Relaxed surfaces of RbNbO3 (P2/c)

Miller indices refer to the conventional cell with roughly a = 8.8 Å, b = 5.1 Å, c = 16.6 Å, beta = 112.5°. A slab's termination, or an adsorbate's site, needn't be the most stable one. Unless it was free, the lattice is the bulk crystal's, which may come from another functional.

A (001) slab (32 Nb, 96 O and 32 Rb atoms), relaxed in r2SCAN:
160
Lattice="8.906 0 0 0 10.2089 0 0 0 46.5462" pbc="T T F"
Rb 2.57 5.052 7.883
Rb 2.57 10.157 7.884
O 1.892 2.379 8.631
O 1.892 7.483 8.631
O 3.916 3.855 9.929
O 3.916 8.959 9.929
Rb 7.496 2.88 9.988
Rb 7.496 7.984 9.988
Nb 2.299 2.814 10.33
Nb 2.299 7.918 10.33
O 6.24 0.349 10.393
O 1.204 4.402 10.441
O 6.24 5.453 10.394
O 1.204 9.506 10.441
O 3.375 1.274 11.132
O 3.375 6.379 11.132
Nb 4.846 4.908 11.343
Nb 4.846 10.012 11.343
O 0.818 1.863 11.376
O 0.818 6.967 11.376
Nb 1.447 0.252 12.198
O 5.437 3.333 12.233
Nb 1.447 5.357 12.198
O 5.437 8.438 12.233
O 2.847 3.822 12.42
O 2.847 8.927 12.42
O 5.102 0.81 13.094
O 5.102 5.915 13.094
O 0.063 4.803 13.178
O 0.063 9.908 13.178
Nb 3.958 2.329 13.303
Nb 3.958 7.433 13.303
Rb 7.755 2.29 13.452
Rb 7.755 7.394 13.452
O 2.361 1.266 13.65
O 2.361 6.37 13.65
O 4.312 2.895 14.961
O 4.312 8 14.961
Rb 6.138 4.926 15.534
Rb 6.138 10.031 15.534
Rb 1.626 4.301 15.655
Rb 1.626 9.405 15.655
O 7.919 2.886 16.202
O 7.919 7.99 16.202
O 0.892 1.276 17.632
O 0.892 6.381 17.632
Rb 4.268 2.211 17.737
Rb 4.268 7.315 17.737
Nb 8.168 2.311 17.877
Nb 8.168 7.415 17.877
O 7.006 0.789 17.993
O 7.006 5.894 17.993
O 3.096 4.744 18.217
O 3.096 9.849 18.217
O 6.607 3.31 18.84
O 0.27 3.834 18.824
O 6.607 8.414 18.84
O 0.27 8.939 18.824
Nb 1.687 0.223 19.143
Nb 1.687 5.327 19.143
Nb 7.183 4.879 19.74
Nb 7.183 9.984 19.74
O 8.602 1.268 20.053
O 2.266 1.785 20.054
O 8.602 6.373 20.053
O 2.266 6.889 20.054
O 5.777 0.355 20.669
O 5.777 5.459 20.669
O 1.862 4.308 20.887
O 1.862 9.412 20.887
Nb 0.699 2.788 21.01
Nb 0.699 7.892 21.01
Rb 4.619 2.89 21.114
Rb 4.619 7.994 21.114
O 7.982 3.829 21.25
O 7.982 8.933 21.25
O 0.937 2.212 22.686
O 0.937 7.317 22.686
Rb 2.815 0.252 23.273
Rb 7.268 0.734 23.273
Rb 2.815 5.357 23.273
Rb 7.268 5.838 23.273
O 4.693 2.212 23.86
O 4.693 7.317 23.86
O 6.554 3.829 25.296
O 6.554 8.933 25.296
Rb 1.011 2.89 25.432
Rb 1.011 7.994 25.432
Nb 4.931 2.788 25.536
Nb 4.931 7.892 25.536
O 3.768 4.308 25.659
O 3.768 9.412 25.659
O 8.759 0.355 25.877
O 8.759 5.459 25.877
O 5.934 1.268 26.493
O 3.364 1.785 26.492
O 5.934 6.373 26.493
O 3.364 6.889 26.492
Nb 7.353 4.879 26.806
Nb 7.353 9.984 26.806
Nb 3.943 0.223 27.403
Nb 3.943 5.327 27.403
O 7.929 3.31 27.706
O 5.36 3.834 27.722
O 7.929 8.414 27.706
O 5.36 8.939 27.722
O 2.534 4.744 28.33
O 2.534 9.849 28.33
O 7.53 0.789 28.553
O 7.53 5.894 28.553
Nb 6.368 2.311 28.669
Nb 6.368 7.415 28.669
Rb 1.362 2.211 28.81
Rb 1.362 7.315 28.81
O 4.738 1.276 28.914
O 4.738 6.381 28.914
O 6.617 2.886 30.344
O 6.617 7.99 30.344
Rb 4.004 4.301 30.891
Rb 4.004 9.405 30.891
Rb 8.398 4.926 31.013
Rb 8.398 10.031 31.013
O 1.318 2.896 31.585
O 1.318 8 31.585
O 3.269 1.266 32.896
O 3.269 6.37 32.896
Rb 6.781 2.29 33.094
Rb 6.781 7.394 33.094
Nb 1.672 2.329 33.243
Nb 1.672 7.433 33.243
O 5.567 4.803 33.368
O 5.567 9.908 33.368
O 0.528 0.81 33.452
O 0.528 5.915 33.452
O 2.783 3.822 34.126
O 2.783 8.927 34.126
Nb 4.183 0.252 34.348
O 0.193 3.333 34.313
Nb 4.183 5.357 34.348
O 0.193 8.438 34.313
O 4.812 1.863 35.17
Nb 0.784 4.908 35.203
O 4.812 6.967 35.17
Nb 0.784 10.012 35.203
O 2.255 1.274 35.415
O 2.255 6.379 35.415
O 4.426 4.402 36.105
O 4.426 9.506 36.105
O 8.296 0.349 36.153
Nb 3.331 2.814 36.216
O 8.296 5.453 36.153
Nb 3.331 7.918 36.216
Rb 7.04 2.88 36.558
O 1.714 3.855 36.617
Rb 7.04 7.984 36.558
O 1.714 8.959 36.617
O 3.738 2.379 37.915
O 3.738 7.483 37.915
Rb 3.06 5.052 38.662
Rb 3.06 10.157 38.663

A (100) slab (32 Nb, 96 O and 32 Rb atoms), relaxed in r2SCAN:
160
Lattice="10.2089 0 0 0 16.6651 0 0 0 32.2776" pbc="T T F"
Rb 5.956 1.591 7.972
Rb 9.357 9.924 7.972
Rb 2.649 5.272 9.027
Rb 2.455 13.604 9.027
Rb 7.782 5.236 9.171
Rb 7.531 13.569 9.171
O 0.176 6.15 9.494
O 5.277 6.162 9.462
O 4.929 14.482 9.494
O 10.037 14.495 9.462
O 3.167 8.126 9.728
O 8.316 8.126 9.71
O 1.937 16.459 9.728
O 6.997 16.458 9.71
O 4.462 0.739 9.895
O 9.535 0.768 9.866
O 0.643 9.072 9.895
O 5.778 9.101 9.866
O 7.299 2.658 10.073
O 2.351 2.766 10.142
O 8.015 10.99 10.073
O 2.753 11.098 10.142
Nb 4.767 7.514 10.525
Nb 0.338 15.847 10.525
Nb 9.877 7.452 10.613
Nb 5.437 15.784 10.613
Nb 2.87 1.227 10.853
Nb 7.993 1.201 10.876
Nb 7.321 9.533 10.876
Nb 2.235 9.56 10.853
O 8.785 6.244 11.78
O 3.735 6.304 11.784
O 1.369 14.636 11.784
O 6.528 14.577 11.78
Rb 0.564 4.097 12.033
O 1.159 7.538 12.017
O 6.277 7.622 11.982
Rb 4.541 12.43 12.033
O 3.945 15.871 12.017
O 9.036 15.955 11.982
O 1.339 0.647 12.12
O 6.463 0.57 12.145
Rb 5.566 4.104 12.05
O 8.851 8.903 12.145
O 3.765 8.98 12.12
Rb 9.747 12.437 12.05
O 3.886 1.894 12.39
O 8.956 1.972 12.373
O 1.218 10.227 12.39
O 6.357 10.304 12.373
Nb 2.708 7.017 13.267
Nb 7.766 7.028 13.268
Nb 2.397 15.349 13.267
Nb 7.547 15.361 13.268
Nb 4.981 0.749 13.592
Nb 10.083 0.806 13.568
Nb 0.123 9.082 13.592
Nb 5.23 9.139 13.568
O 2.187 5.485 14.026
O 7.167 5.518 14.013
O 2.917 13.818 14.026
O 8.146 13.85 14.013
O 9.295 7.484 14.323
O 4.212 7.559 14.32
O 6.018 15.816 14.323
O 0.892 15.891 14.32
O 8.54 0.09 14.439
O 6.773 8.422 14.439
O 3.444 0.036 14.465
O 1.66 8.369 14.465
O 0.475 2.148 14.569
O 5.6 2.075 14.604
O 9.714 10.407 14.604
O 4.629 10.48 14.569
Rb 3.039 3.139 15.349
Rb 8.101 3.183 15.306
Rb 2.065 11.471 15.349
Rb 7.212 11.515 15.306
Rb 0.405 5.855 16.109
Rb 4.699 14.188 16.109
Rb 5.51 5.979 16.169
Rb 9.804 14.311 16.169
Rb 7.17 0.363 16.929
Rb 8.144 8.695 16.929
Rb 2.108 0.319 16.972
Rb 2.997 8.651 16.972
O 4.609 1.427 17.674
O 9.734 1.354 17.709
O 5.579 9.686 17.709
O 0.495 9.759 17.674
O 1.669 3.412 17.838
O 6.765 3.465 17.813
O 3.436 11.744 17.838
O 8.549 11.798 17.813
O 9.317 4.275 17.957
O 4.191 4.35 17.955
O 5.996 12.608 17.957
O 0.914 12.683 17.955
O 2.063 6.316 18.264
O 7.291 6.348 18.252
O 3.042 14.649 18.264
O 8.022 14.681 18.252
Nb 0.126 2.695 18.71
Nb 5.228 2.752 18.686
Nb 4.978 11.028 18.71
Nb 10.086 11.085 18.686
Nb 2.662 4.806 19.01
Nb 7.812 4.817 19.01
Nb 2.443 13.138 19.01
Nb 7.501 13.15 19.01
O 1.252 1.53 19.905
O 6.323 1.607 19.887
O 3.852 9.862 19.905
O 8.991 9.94 19.887
O 3.746 2.931 20.133
O 1.358 11.264 20.133
O 8.87 2.854 20.158
Rb 0.462 7.73 20.227
Rb 5.668 7.736 20.245
O 6.444 11.186 20.158
Rb 4.642 16.062 20.227
Rb 9.645 16.069 20.245
O 1.173 4.212 20.296
O 6.264 4.296 20.261
O 3.931 12.544 20.296
O 9.05 12.628 20.261
O 8.84 5.53 20.493
O 3.68 5.59 20.498
O 1.424 13.922 20.498
O 6.474 13.863 20.493
Nb 2.216 2.301 21.401
Nb 7.339 2.274 21.425
Nb 2.888 10.633 21.401
Nb 7.974 10.606 21.425
Nb 4.772 4.382 21.665
Nb 0.332 12.715 21.665
Nb 9.871 4.319 21.753
Nb 5.442 12.652 21.753
O 7.858 0.736 22.136
O 7.456 9.068 22.136
O 2.91 0.844 22.205
O 2.194 9.176 22.205
O 0.674 2.733 22.412
O 5.747 2.762 22.382
O 4.431 11.066 22.412
O 9.566 11.095 22.382
O 8.272 3.707 22.549
O 7.041 12.04 22.549
O 3.212 3.708 22.568
O 1.892 12.041 22.568
O 0.172 5.671 22.816
O 5.28 5.684 22.784
O 4.932 14.004 22.816
O 10.033 14.017 22.784
Rb 2.677 6.598 23.107
Rb 2.427 14.93 23.107
Rb 7.754 6.562 23.251
Rb 7.559 14.895 23.251
Rb 4.253 1.91 24.306
Rb 0.852 10.243 24.306

A (10-2) slab (32 Nb, 96 O and 32 Rb atoms), relaxed in r2SCAN with the first 68 atoms held:
160
Lattice="10.2089 0 0 0 19.0154 0 0 0 30.2533" pbc="T T F"
O 3.836 4.55 12.136
O 8.94 4.55 12.136
O 1.269 14.058 12.136
O 6.373 14.058 12.136
O 4.302 1.946 12.166
O 9.406 1.946 12.166
O 0.803 11.454 12.166
O 5.907 11.454 12.166
O 2.894 7.395 12.743
O 7.999 7.395 12.743
O 2.21 16.902 12.743
O 7.315 16.902 12.743
O 1.777 2.363 12.985
O 6.882 2.363 12.985
O 3.327 11.87 12.985
O 8.432 11.87 12.985
Nb 0.218 3.445 13.078
Nb 5.322 3.445 13.078
Nb 4.887 12.953 13.078
Nb 9.991 12.953 13.078
O 1.279 5.124 13.354
O 6.383 5.124 13.354
O 3.826 14.632 13.354
O 8.93 14.632 13.354
Rb 2.909 0.145 14.286
Rb 8.014 0.145 14.286
Rb 2.195 9.652 14.286
Rb 7.3 9.652 14.286
O 4.736 3.34 14.758
O 9.841 3.34 14.758
O 0.368 12.848 14.758
O 5.473 12.848 14.758
Rb 4.398 6.351 15.127
Rb 9.502 6.351 15.127
Rb 0.707 15.859 15.127
Rb 5.811 15.859 15.127
O 4.736 9.362 15.495
O 9.841 9.362 15.495
O 0.368 18.869 15.495
O 5.473 18.869 15.495
Rb 2.195 3.05 15.968
Rb 7.3 3.05 15.968
Rb 2.909 12.557 15.968
Rb 8.014 12.557 15.968
O 1.279 7.578 16.899
O 6.383 7.578 16.899
O 3.826 17.086 16.899
O 8.93 17.086 16.899
Nb 0.218 9.257 17.175
Nb 5.322 9.257 17.175
Nb 4.887 18.765 17.175
Nb 9.991 18.765 17.175
O 3.327 0.832 17.268
O 8.432 0.832 17.268
O 1.777 10.339 17.268
O 6.882 10.339 17.268
O 2.894 5.307 17.511
O 7.999 5.307 17.511
O 2.21 14.815 17.511
O 7.315 14.815 17.511
O 0.803 1.248 18.087
O 5.907 1.248 18.087
O 3.836 8.151 18.117
O 8.94 8.151 18.117
O 4.302 10.756 18.087
O 9.406 10.756 18.087
O 1.269 17.659 18.117
O 6.373 17.659 18.117
Rb 6.693 2.902 8.017
Rb 8.621 12.41 8.017
O 0.304 5.432 8.312
O 4.8 14.94 8.312
O 5.506 5.334 8.362
O 9.808 14.842 8.362
Rb 1.885 7.69 8.604
Rb 6.992 7.657 8.632
Rb 3.22 17.197 8.604
Rb 8.321 17.165 8.632
O 3.9 3.339 9.721
O 8.884 3.38 9.694
O 1.205 12.847 9.721
O 6.429 12.888 9.694
Nb 9.98 5.011 9.943
Nb 5.334 14.519 9.943
Nb 4.838 5.04 10.002
Nb 0.266 14.547 10.002
O 8.45 6.148 10.146
O 3.335 6.169 10.129
O 1.77 15.677 10.129
O 6.863 15.656 10.146
O 7.331 1.113 10.264
O 7.982 10.621 10.264
O 2.327 0.995 10.351
O 2.777 10.503 10.351
O 1.276 3.92 10.906
O 6.385 3.935 10.915
O 0.801 6.528 10.909
O 5.899 6.541 10.925
O 3.828 13.428 10.906
O 8.928 13.442 10.915
O 4.304 16.036 10.909
O 9.414 16.049 10.925
Nb 2.793 2.528 11.122
Nb 2.311 12.036 11.122
Nb 7.896 2.557 11.179
Nb 7.418 12.064 11.179
Rb 4.763 9.024 11.586
Rb 9.904 9.022 11.579
Rb 0.341 18.531 11.586
Rb 5.41 18.53 11.579
Nb 2.303 5.92 11.925
Nb 7.426 5.921 11.918
Nb 2.801 15.428 11.925
Nb 7.888 15.429 11.918
Nb 2.321 6.781 18.335
Nb 7.408 6.782 18.328
Nb 2.783 16.289 18.335
Nb 7.906 16.289 18.328
Rb 4.799 3.68 18.674
Rb 9.867 3.678 18.668
Rb 0.305 13.187 18.674
Rb 5.446 13.186 18.668
Nb 2.313 0.638 19.074
Nb 7.416 0.666 19.131
Nb 2.791 10.145 19.074
Nb 7.898 10.174 19.131
O 0.794 6.161 19.328
O 5.905 6.174 19.344
O 1.281 8.767 19.338
O 6.381 8.782 19.348
O 4.31 15.669 19.328
O 9.408 15.682 19.344
O 3.824 18.275 19.338
O 8.932 18.289 19.348
O 7.881 2.199 19.903
O 7.432 11.707 19.903
O 2.877 2.081 19.989
O 2.227 11.589 19.989
O 8.439 6.533 20.124
O 3.346 6.554 20.107
O 6.874 16.04 20.124
O 1.759 16.062 20.107
Nb 4.875 7.691 20.311
Nb 9.943 7.662 20.251
Nb 0.229 17.198 20.311
Nb 5.37 17.17 20.251
O 9.004 9.363 20.533
O 6.309 18.871 20.533
O 3.779 9.322 20.559
O 1.325 18.829 20.559
Rb 1.888 5.045 21.621
Rb 6.989 5.012 21.649
Rb 8.324 14.52 21.649
Rb 3.217 14.552 21.621
O 5.409 7.27 21.941
O 0.401 7.368 21.891
O 9.905 16.778 21.941
O 4.703 16.876 21.891
Rb 3.516 0.292 22.237
Rb 1.588 9.8 22.237

A (120) slab (40 Nb, 120 O and 40 Rb atoms), relaxed in r2SCAN with the first 74 atoms held:
200
Lattice="16.6651 0 0 7.0028 17.1546 0 0 0 28.0788" pbc="T T F"
Nb 19.242 6.357 11.83
O 17.979 14.279 11.904
O 9.515 5.412 11.967
Nb 10.909 6.487 12.246
Rb 12.122 13.166 12.235
Nb 16.515 15.263 12.2
Rb 16 8.028 12.278
Rb 5.917 3.824 12.55
O 16.044 1.947 12.592
O 20.461 10.587 12.601
O 9.646 14.482 12.557
O 17.848 5.631 12.67
Rb 6.715 11.594 12.725
O 12.51 8.225 12.805
O 19.491 8.166 12.823
O 5.518 8.348 12.777
O 14.66 16.747 12.837
O 7.678 16.807 12.819
O 17.352 16.924 12.772
O 9.818 8.049 12.87
Rb 20.455 13.379 12.917
O 21.651 16.625 12.865
O 2.319 2.187 12.972
O 6.708 14.385 13.041
Rb 14.249 3.994 13.092
O 4.123 5.871 13.051
O 17.523 10.49 13.085
Nb 9.257 1.331 13.396
Nb 10.655 9.71 13.442
Rb 15.047 11.806 13.407
Rb 11.169 16.944 13.365
O 10.651 2.406 13.675
O 9.191 10.694 13.738
Nb 0.925 1.461 13.812
Nb 18.987 9.849 13.888
O 11.539 6.106 13.998
O 15.957 14.73 13.954
O 7.711 2.425 14.125
O 12.129 11.049 14.081
Nb 4.681 7.306 14.191
O 14.477 6.461 14.341
Nb 22.743 15.694 14.266
O 13.016 14.748 14.404
Nb 13.013 7.445 14.637
Rb 12.499 0.21 14.714
Rb 8.621 5.348 14.672
Nb 14.41 15.824 14.682
O 16.96 2.769 15.038
O 6.145 6.664 14.994
O 19.545 11.284 15.028
Rb 9.418 13.161 14.986
O 21.349 14.967 15.107
O 9.008 0.407 15.241
O 2.016 0.53 15.213
Rb 3.213 3.776 15.162
O 13.85 9.106 15.209
O 6.316 0.231 15.307
O 15.989 0.348 15.26
O 18.15 8.807 15.302
O 11.158 8.93 15.274
O 4.177 8.989 15.256
Rb 16.953 5.561 15.354
O 5.82 11.524 15.409
O 14.022 2.672 15.522
O 3.206 6.567 15.478
Rb 17.751 13.33 15.529
O 7.624 15.208 15.487
Rb 11.546 3.988 15.844
Rb 7.668 9.126 15.801
Nb 12.759 10.668 15.833
Nb 7.153 1.892 15.879
O 14.153 11.743 16.112
O 5.689 2.876 16.174
Nb 4.426 10.797 16.249
O 11.048 7.548 7.189
O 10.228 0.19 7.758
Rb 6.992 3.683 7.939
O 2.187 0.49 8.024
O 3.342 7.13 8.048
O 14.905 15.311 8.003
O 6.984 15.657 8.032
O 4.28 4.249 8.12
Rb 4.986 10.986 8.083
O 7.004 12.755 8.113
O 17.6 9.015 8.195
Rb 14.901 10.057 8.151
Rb 14.383 2.825 8.418
Rb 11.454 15.753 8.534
O 12.679 5.027 8.654
Nb 10.801 8.322 8.728
Nb 15.815 16.83 8.67
O 9.157 9.031 8.824
O 15.524 12.649 8.94
Nb 4.312 5.744 9.109
Nb 18.901 8.28 9.138
Nb 6.443 14.095 9.14
Nb 7.925 16.959 9.068
O 7.689 1.144 9.182
O 12.168 9.664 9.17
O 6.076 5.812 9.441
Rb 9.445 11.679 9.446
O 12.817 13.451 9.445
O 21.36 13.761 9.405
Nb 14.515 14.011 9.526
O 16.678 1.273 9.838
Rb 19.396 15.912 9.799
Rb 3.45 2.208 9.857
O 19.699 9.815 9.922
Nb 13.374 5.833 10.082
O 13.894 7.732 10.241
O 14.886 4.889 10.347
O 13.626 16.067 10.286
O 16.441 16.225 10.323
O 11.215 7.331 10.395
O 9.101 16.156 10.359
O 18.019 7.265 10.482
O 5.818 9.976 10.538
Rb 17.641 11.774 10.47
O 13.947 1.049 10.606
Rb 10.769 3.144 10.597
O 3.2 4.977 10.589
O 4.007 7.477 10.563
O 7.659 13.621 10.64
O 23.101 15.982 10.575
Rb 17.24 3.797 10.736
Rb 7.655 7.689 10.828
Nb 12.801 9.218 10.977
Nb 7.107 0.491 11.084
O 14.156 10.309 11.277
Nb 15.429 0.493 11.432
O 5.577 1.362 11.394
Nb 4.429 9.247 11.382
O 15.142 14.043 11.387
O 8.605 1.754 11.648
O 12.354 5.241 11.574
O 11.203 10.225 11.661
Nb 8.147 15.099 11.806
Nb 15.521 2.056 16.273
O 12.465 6.929 16.417
O 15.062 15.4 16.431
O 11.313 11.913 16.504
Nb 8.239 16.662 16.647
O 8.526 3.112 16.692
Nb 19.239 7.907 16.696
O 18.091 15.792 16.685
O 9.511 6.845 16.802
Nb 16.561 16.664 16.995
Nb 10.866 7.936 17.102
Rb 16.013 9.465 17.25
Rb 6.428 13.358 17.343
O 16.009 3.534 17.438
O 0.567 1.173 17.504
O 17.85 7.179 17.54
O 19.661 9.678 17.516
O 20.468 12.177 17.489
Rb 12.899 14.01 17.482
O 9.721 16.106 17.473
Rb 6.027 5.38 17.609
O 5.649 9.889 17.597
O 14.567 0.999 17.719
O 12.453 9.823 17.684
O 8.782 12.266 17.731
O 7.226 0.929 17.755
O 10.042 1.087 17.793
O 9.774 9.423 17.837
Nb 10.294 11.322 17.997
O 3.969 7.34 18.156
Rb 20.218 14.946 18.222
O 6.99 15.881 18.24
Rb 4.272 1.243 18.28
Nb 9.153 3.144 18.553
O 10.851 3.704 18.634
Rb 14.222 5.475 18.632
O 17.592 11.343 18.638
O 2.307 3.394 18.673
Nb 17.225 3.059 18.938
O 11.5 7.491 18.908
Nb 4.767 8.875 18.941
O 15.979 16.011 18.897
Nb 15.743 0.196 19.011
Nb 19.356 11.411 18.969
O 8.143 4.506 19.139
O 14.511 8.124 19.255
Nb 7.853 0.325 19.409
Nb 12.867 8.832 19.35
O 10.989 12.128 19.425
Rb 12.213 1.401 19.545
Rb 9.285 14.33 19.66
Rb 8.767 7.097 19.928
O 6.068 8.14 19.884
O 16.684 1.498 20.047
O 16.664 4.4 19.965
Rb 18.682 6.168 19.996
O 20.325 10.025 20.031
O 19.387 12.905 19.959
O 8.763 1.844 20.076
Rb 16.675 13.472 20.14
O 21.481 16.665 20.055
O 13.44 16.965 20.321
O 12.62 9.606 20.89

A (12-2) slab (40 Nb, 120 O and 40 Rb atoms), relaxed in r2SCAN with the first 76 atoms held:
200
Lattice="17.4293 0 0 8.1907 16.6203 0 0 0 27.8981" pbc="T T F"
O 10.719 3.255 11.79
Rb 16.698 5.032 11.812
Nb 21.96 10.479 11.89
Nb 8.737 16.021 11.855
O 3.797 1.093 12.14
O 12.511 1.092 12.136
Rb 5.21 4.251 12.128
Rb 10.114 9.234 12.081
O 13.946 11.559 12.09
O 7.782 3.098 12.27
O 11.98 6.826 12.276
Nb 13.484 7.782 12.265
O 15.322 9.345 12.539
O 8.447 11.752 12.523
O 10.515 15.295 12.511
O 6.612 9.347 12.553
O 2.297 3.418 12.734
Rb 15.223 14.33 12.692
O 5.535 6.969 12.759
Rb 18.229 12.678 12.801
O 1.22 1.041 12.94
O 9.939 1.043 12.954
O 22.938 11.713 12.982
O 7.576 15.256 12.97
Nb 11.778 2.605 13.228
O 13.282 3.561 13.217
O 17.48 7.29 13.223
Rb 15.148 1.154 13.413
Rb 20.052 6.136 13.365
O 12.751 9.296 13.358
O 21.465 9.295 13.353
O 19.507 15.449 13.403
Nb 7.286 10.987 13.638
Nb 11.492 16.529 13.603
Rb 8.564 5.355 13.681
O 14.543 7.132 13.703
Nb 13.856 10.818 13.855
O 13.06 15.711 13.868
O 17.044 3.402 14.03
Nb 16.248 8.295 14.043
O 15.561 11.981 14.195
Rb 21.541 13.758 14.217
Nb 18.612 2.584 14.295
Nb 5.39 8.127 14.26
Rb 6.766 1.339 14.485
O 10.598 3.664 14.495
O 8.64 9.818 14.545
O 17.353 9.818 14.541
Rb 10.053 12.977 14.533
O 12.625 11.823 14.675
O 16.823 15.552 14.681
Nb 18.327 16.508 14.67
O 11.975 1.45 14.944
O 5.099 3.857 14.928
O 7.167 7.4 14.916
O 3.264 1.452 14.958
Rb 11.876 6.436 15.097
O 7.14 12.144 15.139
Rb 14.881 4.783 15.206
O 10.378 15.695 15.164
O 6.063 9.766 15.345
O 2.16 3.818 15.387
O 4.228 7.362 15.375
O 14.782 9.769 15.359
Nb 16.62 11.331 15.633
O 18.125 12.287 15.622
O 22.322 16.015 15.628
O 9.403 1.401 15.762
O 18.117 1.4 15.758
O 16.159 7.554 15.808
Rb 19.99 9.879 15.817
Rb 7.465 14.862 15.77
Nb 3.938 3.092 16.043
Nb 8.144 8.635 16.008
Rb 13.407 14.081 16.086
O 19.386 15.858 16.108
Rb 14.496 4.463 7.368
Rb 9.398 11.418 7.526
O 11.444 2.344 7.606
O 12.018 9.801 7.566
O 6.673 10.9 7.648
O 9.204 14.21 7.578
Rb 15.729 12.751 7.808
O 4.072 5.992 7.916
O 8.958 0.391 7.985
O 0.508 0.517 8.078
O 4.524 8.881 8.102
O 13.818 7.024 8.174
Rb 18.925 5.058 8.384
O 17.893 14.307 8.405
Rb 5.962 4.187 8.516
Nb 10.139 1.702 8.63
Nb 9.683 15.493 8.685
O 15.872 2.45 8.763
O 11.469 15.388 8.772
O 16.427 6.185 8.872
Nb 5.854 10.008 8.924
Nb 4.158 7.262 9.183
Nb 12.48 10.154 9.224
Rb 13.706 0.906 9.374
Nb 15.118 7.324 9.356
O 14.043 11.304 9.386
Rb 20.061 12.928 9.421
Nb 17.089 15.535 9.446
Nb 17.281 1.609 9.501
O 9.213 3.04 9.6
O 15.434 14.856 9.603
O 15.872 9.124 9.68
Rb 5.32 0.315 9.777
O 7.236 8.98 9.756
O 11.049 10.961 9.937
O 10.926 0.677 9.989
O 20.007 7.043 10.021
O 3.717 2.967 10.101
O 5.723 6.465 10.103
O 22.656 11.355 10.107
Rb 10.687 5.557 10.196
O 18.251 3.059 10.266
O 1.703 0.638 10.385
O 8.872 14.807 10.365
O 13.243 8.901 10.541
O 8.202 0.704 10.675
O 4.748 8.875 10.713
Nb 15.176 10.546 10.84
O 16.61 11.569 10.837
O 16.512 0.55 10.893
Rb 11.847 13.408 10.882
Rb 23.905 13.565 10.904
O 21.017 15.122 10.936
O 14.606 6.649 11.049
Rb 18.524 9.06 11.098
O 18.082 15.088 11.087
Nb 2.494 2.251 11.206
Nb 6.65 7.785 11.248
Nb 9.047 2.13 11.496
O 8.241 7.012 11.515
Nb 19.697 16.099 11.648
O 20.337 11.224 11.667
Nb 10.408 3.014 16.25
O 9.768 7.889 16.231
Nb 12.867 0.363 16.402
O 21.864 12.101 16.383
Nb 1.991 0.242 16.692
Nb 6.026 11.328 16.65
O 12.022 4.025 16.811
Rb 11.58 10.054 16.8
O 15.498 12.464 16.849
O 5.402 1.943 17.005
O 9.087 3.991 16.962
Rb 6.199 5.548 16.994
Rb 18.257 5.706 17.016
O 13.495 7.545 17.062
Nb 14.929 8.568 17.058
O 13.712 1.789 17.223
O 7.927 10.239 17.185
O 16.862 10.212 17.357
O 2.782 1.855 17.513
O 3.804 4.306 17.533
O 11.854 16.055 17.632
Rb 19.417 13.556 17.702
O 7.449 7.758 17.791
O 6.953 12.648 17.795
O 8.958 16.147 17.797
O 10.988 1.816 17.909
O 10.098 12.07 17.877
O 19.056 8.152 17.961
Rb 16.594 2.178 18.121
O 5.439 10.133 18.143
O 14.233 9.989 18.218
O 14.671 4.257 18.296
O 20.892 16.074 18.298
Nb 4.633 0.884 18.397
Rb 8.208 1.587 18.524
Nb 13.016 3.578 18.452
Rb 10.044 6.185 18.477
O 16.061 7.809 18.512
Nb 14.987 11.789 18.543
Nb 17.625 8.959 18.674
Nb 8.517 11.851 18.715
Nb 6.821 9.105 18.974
O 13.677 12.928 19.026
O 6.042 0.043 19.135
O 18.635 3.725 19.126
Nb 2.992 3.62 19.213
Nb 11.775 0.791 19.269
Rb 24.143 14.926 19.382
O 12.211 4.806 19.493
Rb 11.18 14.056 19.514
O 16.286 12.09 19.724
O 3.977 1.976 19.82
O 8.151 10.232 19.796
O 12.956 2.102 19.913
O 8.603 13.121 19.982
Rb 14.375 6.362 20.09
O 6.002 8.214 20.25
O 10.47 0.149 20.292
O 3.471 4.903 20.32
O 18.087 9.312 20.332
Rb 20.707 7.695 20.372
Rb 15.609 14.65 20.53
